Relaxed structures: amorphous Sr0.6P0.4O1.6 on GaN

The learned potential PET-MAD made the insulator by melting and quenching. DFT then relaxed each cell, the stacks only partly.

A periodic stack with two interfaces, and hydrogen caps where the channel is cut (Ga120H18N120O73P16Sr24), relaxed in r2SCAN:
371
Lattice="9.5674 5.5237 0 -9.5674 5.5237 0 0 0 48.4456" pbc="T T T"
Ga -1.585 2.763 0.009
Ga -6.344 5.486 0.004
Ga 6.443 5.495 0.036
Ga -0.005 5.482 0.109
Ga -1.623 8.297 0.089
Ga -3.236 5.511 0.172
N 3.204 7.259 0.502
N 1.607 10.07 0.542
N -3.174 1.839 0.58
N 0.011 1.803 0.602
N -6.406 7.327 0.615
N -0.01 7.342 0.609
N -3.271 7.401 0.599
N -4.809 4.561 0.749
N -1.618 4.594 0.704
N 1.602 4.585 0.666
N -1.56 10.112 0.733
N 4.899 4.657 0.787
Ga 3.19 7.343 2.528
Ga 1.593 10.119 2.544
Ga 0.004 1.832 2.565
Ga -4.794 4.595 2.645
Ga -1.596 4.596 2.631
Ga 1.604 4.598 2.603
Ga 7.975 4.609 2.632
Ga -6.384 7.36 2.579
Ga -3.208 7.382 2.585
Ga 0.004 7.367 2.584
Ga 6.379 7.363 2.57
Ga 4.799 4.613 2.657
N 0 0 3.237
N -4.784 2.762 3.237
N -1.595 2.762 3.237
N 1.595 2.762 3.237
N 4.784 2.762 3.237
N -6.378 5.524 3.237
N -3.189 5.524 3.237
N 0 5.524 3.237
N 3.189 5.524 3.237
N 6.378 5.524 3.237
N -1.595 8.286 3.237
N 1.595 8.286 3.237
Ga 0 0 5.194
Ga -4.784 2.762 5.194
Ga -1.595 2.762 5.194
Ga 1.595 2.762 5.194
Ga 4.784 2.762 5.194
Ga -6.378 5.524 5.194
Ga -3.189 5.524 5.194
Ga 0 5.524 5.194
Ga 3.189 5.524 5.194
Ga 6.378 5.524 5.194
Ga -1.595 8.286 5.194
Ga 1.595 8.286 5.194
N -3.189 1.841 5.835
N 0 1.841 5.835
N 3.189 1.841 5.835
N -7.973 4.603 5.835
N -4.784 4.603 5.835
N -1.595 4.603 5.835
N 1.595 4.603 5.835
N 4.784 4.603 5.835
N 7.973 4.603 5.835
N -3.189 7.365 5.835
N 0 7.365 5.835
N 3.189 7.365 5.835
Ga -3.189 1.841 7.791
Ga 0 1.841 7.791
Ga 3.189 1.841 7.791
Ga -7.973 4.603 7.791
Ga -4.784 4.603 7.791
Ga -1.595 4.603 7.791
Ga 1.595 4.603 7.791
Ga 4.784 4.603 7.791
Ga 7.973 4.603 7.791
Ga -3.189 7.365 7.791
Ga 0 7.365 7.791
Ga 3.189 7.365 7.791
N 0 0 8.432
N -4.784 2.762 8.432
N -1.595 2.762 8.432
N 1.595 2.762 8.432
N 4.784 2.762 8.432
N -6.378 5.524 8.432
N -3.189 5.524 8.432
N 0 5.524 8.432
N 3.189 5.524 8.432
N 6.378 5.524 8.432
N -1.595 8.286 8.432
N 1.595 8.286 8.432
Ga 0 0 10.389
Ga -4.784 2.762 10.389
Ga -1.595 2.762 10.389
Ga 1.595 2.762 10.389
Ga 4.784 2.762 10.389
Ga -6.378 5.524 10.389
Ga -3.189 5.524 10.389
Ga 0 5.524 10.389
Ga 3.189 5.524 10.389
Ga 6.378 5.524 10.389
Ga -1.595 8.286 10.389
Ga 1.595 8.286 10.389
N -3.189 1.841 11.029
N 0 1.841 11.029
N 3.189 1.841 11.029
N -7.973 4.603 11.029
N -4.784 4.603 11.029
N -1.595 4.603 11.029
N 1.595 4.603 11.029
N 4.784 4.603 11.029
N 7.973 4.603 11.029
N -3.189 7.365 11.029
N 0 7.365 11.029
N 3.189 7.365 11.029
H -3.189 1.841 12.049
H 0 1.841 12.049
H 3.189 1.841 12.049
H -7.973 4.603 12.049
H -1.595 4.603 12.049
H 4.784 4.603 12.049
H -3.189 7.365 12.049
H 0 7.365 12.049
H 3.189 7.365 12.049
H -3.189 1.841 16.009
H 0 1.841 16.009
H 3.189 1.841 16.009
H -7.973 4.603 16.009
H -1.595 4.603 16.009
H 4.784 4.603 16.009
H -3.189 7.365 16.009
H 0 7.365 16.009
H 3.189 7.365 16.009
N -3.189 1.841 17.029
N 0 1.841 17.029
N 3.189 1.841 17.029
N -7.973 4.603 17.029
N -4.784 4.603 17.029
N -1.595 4.603 17.029
N 1.595 4.603 17.029
N 4.784 4.603 17.029
N 7.973 4.603 17.029
N -3.189 7.365 17.029
N 0 7.365 17.029
N 3.189 7.365 17.029
Ga 0 0 17.669
Ga -4.784 2.762 17.669
Ga -1.595 2.762 17.669
Ga 1.595 2.762 17.669
Ga 4.784 2.762 17.669
Ga -6.378 5.524 17.669
Ga -3.189 5.524 17.669
Ga 0 5.524 17.669
Ga 3.189 5.524 17.669
Ga 6.378 5.524 17.669
Ga -1.595 8.286 17.669
Ga 1.595 8.286 17.669
N 0 0 19.626
N -4.784 2.762 19.626
N -1.595 2.762 19.626
N 1.595 2.762 19.626
N 4.784 2.762 19.626
N -6.378 5.524 19.626
N -3.189 5.524 19.626
N 0 5.524 19.626
N 3.189 5.524 19.626
N 6.378 5.524 19.626
N -1.595 8.286 19.626
N 1.595 8.286 19.626
Ga -3.189 1.841 20.266
Ga 0 1.841 20.266
Ga 3.189 1.841 20.266
Ga -7.973 4.603 20.266
Ga -4.784 4.603 20.266
Ga -1.595 4.603 20.266
Ga 1.595 4.603 20.266
Ga 4.784 4.603 20.266
Ga 7.973 4.603 20.266
Ga -3.189 7.365 20.266
Ga 0 7.365 20.266
Ga 3.189 7.365 20.266
N -3.189 1.841 22.223
N 0 1.841 22.223
N 3.189 1.841 22.223
N -7.973 4.603 22.223
N -4.784 4.603 22.223
N -1.595 4.603 22.223
N 1.595 4.603 22.223
N 4.784 4.603 22.223
N 7.973 4.603 22.223
N -3.189 7.365 22.223
N 0 7.365 22.223
N 3.189 7.365 22.223
Ga 0 0 22.863
Ga -4.784 2.762 22.863
Ga -1.595 2.762 22.863
Ga 1.595 2.762 22.863
Ga 4.784 2.762 22.863
Ga -6.378 5.524 22.863
Ga -3.189 5.524 22.863
Ga 0 5.524 22.863
Ga 3.189 5.524 22.863
Ga 6.378 5.524 22.863
Ga -1.595 8.286 22.863
Ga 1.595 8.286 22.863
N 0 0 24.82
N -4.784 2.762 24.82
N -1.595 2.762 24.82
N 1.595 2.762 24.82
N 4.784 2.762 24.82
N -6.378 5.524 24.82
N -3.189 5.524 24.82
N 0 5.524 24.82
N 3.189 5.524 24.82
N 6.378 5.524 24.82
N -1.595 8.286 24.82
N 1.595 8.286 24.82
Ga -1.592 4.595 25.417
Ga 4.777 4.643 25.438
Ga 7.977 4.627 25.416
Ga -3.185 7.356 25.387
Ga 0.025 7.37 25.445
Ga 3.157 1.831 25.48
Ga 0.002 1.853 25.468
Ga -7.976 4.607 25.528
Ga -4.805 4.591 25.475
Ga 1.603 4.6 25.482
Ga 3.195 7.363 25.541
Ga 6.377 7.36 25.525
N -1.622 4.621 27.327
N 7.98 4.615 27.334
N -0.008 1.908 27.375
N -4.813 4.611 27.405
N 1.565 4.637 27.405
N 4.776 4.664 27.384
N -3.19 7.382 27.398
N 0.005 7.403 27.418
N 3.17 1.892 27.468
N -7.989 4.653 27.477
N 6.405 7.31 27.525
N 3.217 7.358 27.491
Ga 4.779 2.83 27.71
Ga -1.585 8.335 27.788
Ga -3.226 5.508 27.909
Ga -0.022 5.547 27.93
Ga -1.579 2.788 28.036
Ga -0.039 0.089 28.089
Ga 6.42 5.427 28.124
Ga -4.757 2.784 28.203
Ga 1.509 2.825 28.198
Ga -6.381 5.539 28.188
Ga 3.143 5.498 28.199
Ga 1.634 8.318 28.198
O 6.374 4.228 29.651
O -2.967 5.585 29.779
O -0.431 5.608 29.775
O 8.981 5.843 29.761
O -1.637 3.396 29.867
O 1.339 2.874 29.967
O -4.507 2.958 29.971
O 3.123 5.113 29.961
O -6.237 5.725 29.968
O 1.663 8.264 29.97
P -1.692 4.884 30.33
Sr 3.445 2.462 30.896
Sr 3.561 7.127 31.146
P 6.419 4.253 31.244
Sr 1.022 10.234 31.2
Sr -1.694 1.475 31.549
Sr -4.678 4.767 31.55
Sr 1.069 4.658 31.613
O 5.738 5.54 31.733
O -3.843 8.48 31.708
O -1.692 4.973 31.826
O -1.703 9.734 31.777
O -6.709 6.053 32.742
O 0.422 1.26 32.815
O 2.244 2.966 33.026
O 1.812 8.657 32.965
O 2.385 6.173 33.071
O 4.692 8.226 33.27
P 1.844 1.517 33.399
Sr -2.069 7.864 33.448
O -2.396 2.765 33.591
P 1.595 7.345 33.743
O 0.12 6.936 33.8
P -3.73 3.218 34.186
O -3.911 4.756 34.287
Sr 4.445 5.838 34.548
O 1.806 1.273 34.905
O 6.43 4.304 34.944
Sr -6.631 4.452 34.992
Sr -0.507 2.531 35.156
O 2.187 7.53 35.152
O -3.901 2.622 35.607
O -0.827 9.304 35.854
O -2.637 7.615 36.003
P -2.345 9.157 36.093
O -0.597 4.594 36.34
Sr 0.164 6.871 36.559
Sr -2.877 5.235 36.746
O 4.102 5.699 36.87
O -0.936 1.621 37.2
O -7.193 4.477 37.377
O 6.834 4.221 37.467
Sr 6.315 6.735 37.613
O -5.161 5.931 37.89
Sr -0.121 10.64 38.002
Sr 0.719 3.415 38.11
O 1.895 6.01 38.127
P 3.358 5.513 38.205
P -6.553 5.473 38.386
O 3.324 4.03 38.583
O -1.779 6.344 38.627
O -7.538 6.665 38.571
O -0.102 8.222 38.738
Sr -4.245 8.157 38.886
O 4.102 6.403 39.26
P -1.068 7.321 39.573
O -2.596 1.93 39.79
O -6.482 4.773 39.765
Sr 2.111 7.935 39.853
O -0.254 2.966 40.293
O -2.126 8.197 40.273
O -0.624 0.514 40.523
O -0.173 6.627 40.629
P -1.321 1.886 40.668
O -5.419 7.592 41.031
Sr 1.769 1.085 41.112
Sr 5.361 6.726 41.528
O 4.73 4.449 41.715
O 1.23 8.93 42.046
O -1.802 2.209 42.093
P 3.978 3.187 42.109
O 3.653 8.349 42.114
Sr -0.429 4.615 42.184
O 2.449 3.425 42.32
Sr -4.352 5.819 42.481
Sr -1.117 8.431 42.514
O -6.725 5.135 42.844
P 2.545 9.176 42.779
O -2.068 6.19 42.952
O -5.043 8.133 43.444
O 2.43 8.682 44.313
O 0.369 7.249 44.393
O -0.047 3.88 44.595
O -1.717 9.812 44.58
O -4.422 4.771 44.653
Sr 2.861 3.876 44.837
P 1.694 7.486 45.091
O 2.59 6.276 45.156
Sr -1.781 6.381 45.189
P -0.128 3.679 46.075
P -4.67 4.669 46.11
P -1.679 9.975 46.057
O 1.462 8.094 46.502
O 1.143 2.918 46.566
O -1.382 2.957 46.6
O -4.726 3.21 46.636
O 6.647 5.201 46.649
O -5.926 5.44 46.628
O -0.402 10.686 46.605
O -0.11 5.123 46.719
O -1.727 8.505 46.688
O -3.419 5.388 46.787
O 3.646 3.879 47.152
Ga 1.606 8.208 48.319
Ga 1.613 2.77 48.401
Ga 4.665 2.902 48.435
Ga 3.281 5.314 48.395
Ga 4.784 8.283 48.435
Ga -0.017 10.994 48.408
